Relaxed surfaces of TaFeRu2 (Fm-3m)

Miller indices refer to the conventional cell with roughly a = 6.2 Å. A slab's termination, or an adsorbate's site, needn't be the most stable one. Unless it was free, the lattice is the bulk crystal's, which may come from another functional.

A (110) slab (4 Fe, 8 Ru and 4 Ta atoms, net moment 16 μB), relaxed in RPBE:
16
Lattice="4.3939 0 0 0 6.2139 0 0 0 21.4909" pbc="T T F"
Fe 0 3.107 7.4
Ta 0 0 7.516
Ru 2.197 1.586 7.562
Ru 2.197 4.628 7.562
Fe 2.197 0 9.612
Ru 0 1.549 9.634
Ta 2.197 3.107 9.648
Ru 0 4.665 9.634
Ta 0 0 11.843
Ru 2.197 1.558 11.857
Fe 0 3.107 11.879
Ru 2.197 4.656 11.857
Ru 0 1.521 13.929
Ru 0 4.693 13.929
Ta 2.197 3.107 13.975
Fe 2.197 0 14.091

A (110) slab with H added as an adsorbate (8 Fe, 1 H, 16 Ru and 8 Ta atoms, net moment 32 μB), relaxed in RPBE with the first 16 atoms held:
33
Lattice="4.3939 6.2139 0 -4.3939 6.2139 0 0 0 21.4909" pbc="T T F"
Fe 0 3.107 6.15
Fe 0 9.321 6.15
Ta 0 0 6.266
Ru -2.197 4.628 6.312
Ru 2.197 4.628 6.312
Ta 0 6.214 6.266
Ru -2.197 7.8 6.312
Ru 2.197 7.8 6.312
Ru 0 1.549 8.384
Ta -2.197 3.107 8.398
Ta 2.197 3.107 8.398
Ru 0 4.665 8.384
Fe -2.197 6.214 8.362
Fe 2.197 6.214 8.362
Ru 0 7.763 8.384
Ru 0 10.879 8.384
Fe 0.005 3.102 10.622
Ru -2.188 4.655 10.613
Ru 2.199 4.653 10.61
Ta -4.387 6.214 10.593
Ta 0.005 6.214 10.578
Ru -2.188 7.773 10.613
Ru 2.199 7.775 10.61
Fe 0.005 9.325 10.622
Ru 0.015 1.538 12.672
Ta -2.195 3.106 12.73
Ru 0.009 4.721 12.694
Ru 0.009 7.707 12.694
Ta -2.195 9.322 12.73
Ru 0.015 10.89 12.672
Fe 2.243 6.214 12.843
Fe -2.224 6.214 12.882
H -0.481 6.214 13.731

A (110) slab with H added as an adsorbate (8 Fe, 1 H, 16 Ru and 8 Ta atoms, net moment 32 μB), relaxed in RPBE with the first 16 atoms held:
33
Lattice="4.3939 6.2139 0 -4.3939 6.2139 0 0 0 21.4909" pbc="T T F"
Fe 0 3.107 6.15
Fe 0 9.321 6.15
Ta 0 0 6.266
Ru -2.197 4.628 6.312
Ru 2.197 4.628 6.312
Ta 0 6.214 6.266
Ru -2.197 7.8 6.312
Ru 2.197 7.8 6.312
Ru 0 1.549 8.384
Ta -2.197 3.107 8.398
Ta 2.197 3.107 8.398
Ru 0 4.665 8.384
Fe -2.197 6.214 8.362
Fe 2.197 6.214 8.362
Ru 0 7.763 8.384
Ru 0 10.879 8.384
Ta 0 0 10.594
Fe 0 3.096 10.614
Ru -2.192 4.654 10.613
Ru 2.192 4.654 10.613
Ta 0 6.214 10.582
Ru -2.192 7.774 10.613
Ru 2.192 7.774 10.613
Fe 0 9.332 10.614
Ru 0 1.534 12.671
Ta -2.197 3.107 12.736
Ta 2.197 3.107 12.736
Ru 0 4.71 12.701
Ru 0 7.718 12.701
Ru 0 10.894 12.671
Fe -2.22 6.214 12.868
Fe 2.22 6.214 12.868
H 0 6.214 13.776

A (110) slab with H added as an adsorbate (8 Fe, 1 H, 16 Ru and 8 Ta atoms, net moment 32.2 μB), relaxed in RPBE with the first 16 atoms held:
33
Lattice="4.3939 6.2139 0 -4.3939 6.2139 0 0 0 21.4909" pbc="T T F"
Fe 0 3.107 6.15
Fe 0 9.321 6.15
Ta 0 0 6.266
Ru -2.197 4.628 6.312
Ru 2.197 4.628 6.312
Ta 0 6.214 6.266
Ru -2.197 7.8 6.312
Ru 2.197 7.8 6.312
Ru 0 1.549 8.384
Ta -2.197 3.107 8.398
Ta 2.197 3.107 8.398
Ru 0 4.665 8.384
Fe -2.197 6.214 8.362
Fe 2.197 6.214 8.362
Ru 0 7.763 8.384
Ru 0 10.879 8.384
Fe -0.003 3.116 10.623
Ru 2.193 4.648 10.612
Ru -2.199 4.662 10.61
Ta -0.001 6.216 10.589
Ru -2.206 7.778 10.61
Ru 2.202 7.771 10.61
Fe 0.001 9.324 10.628
Ta -0.003 12.42 10.592
Ru -0.048 1.532 12.692
Ta -2.203 3.117 12.738
Ru -0.016 4.71 12.671
Ru 0.013 7.741 12.673
Ta -2.183 9.306 12.738
Ru -0.018 10.901 12.686
Fe 2.194 6.206 12.839
Fe -2.198 6.196 12.856
H -3.1 7.672 13.845

A (110) slab (8 Fe, 16 Ru and 8 Ta atoms, net moment 32.1 μB), relaxed in RPBE with the first 16 atoms held:
32
Lattice="4.3939 6.2139 0 -4.3939 6.2139 0 0 0 21.4909" pbc="T T F"
Fe 0 3.107 6.15
Fe 0 9.321 6.15
Ta 0 0 6.266
Ru -2.197 4.628 6.312
Ru 2.197 4.628 6.312
Ta 0 6.214 6.266
Ru -2.197 7.8 6.312
Ru 2.197 7.8 6.312
Ru 0 1.549 8.384
Ta -2.197 3.107 8.398
Ta 2.197 3.107 8.398
Ru 0 4.665 8.384
Fe -2.197 6.214 8.362
Fe 2.197 6.214 8.362
Ru 0 7.763 8.384
Ru 0 10.879 8.384
Fe 0.001 3.107 10.63
Ru -2.196 4.655 10.607
Ru 2.199 4.656 10.607
Ta -4.392 6.214 10.592
Ta 0.001 6.214 10.595
Ru -2.196 7.772 10.607
Ru 2.199 7.772 10.607
Fe 0.001 9.321 10.63
Ru 0.003 1.521 12.683
Ta -2.195 3.107 12.722
Ru 0.003 4.696 12.682
Ru 0.003 7.732 12.682
Ta -2.195 9.321 12.722
Ru 0.003 10.907 12.683
Fe -2.196 6.214 12.838
Fe 2.2 6.214 12.837
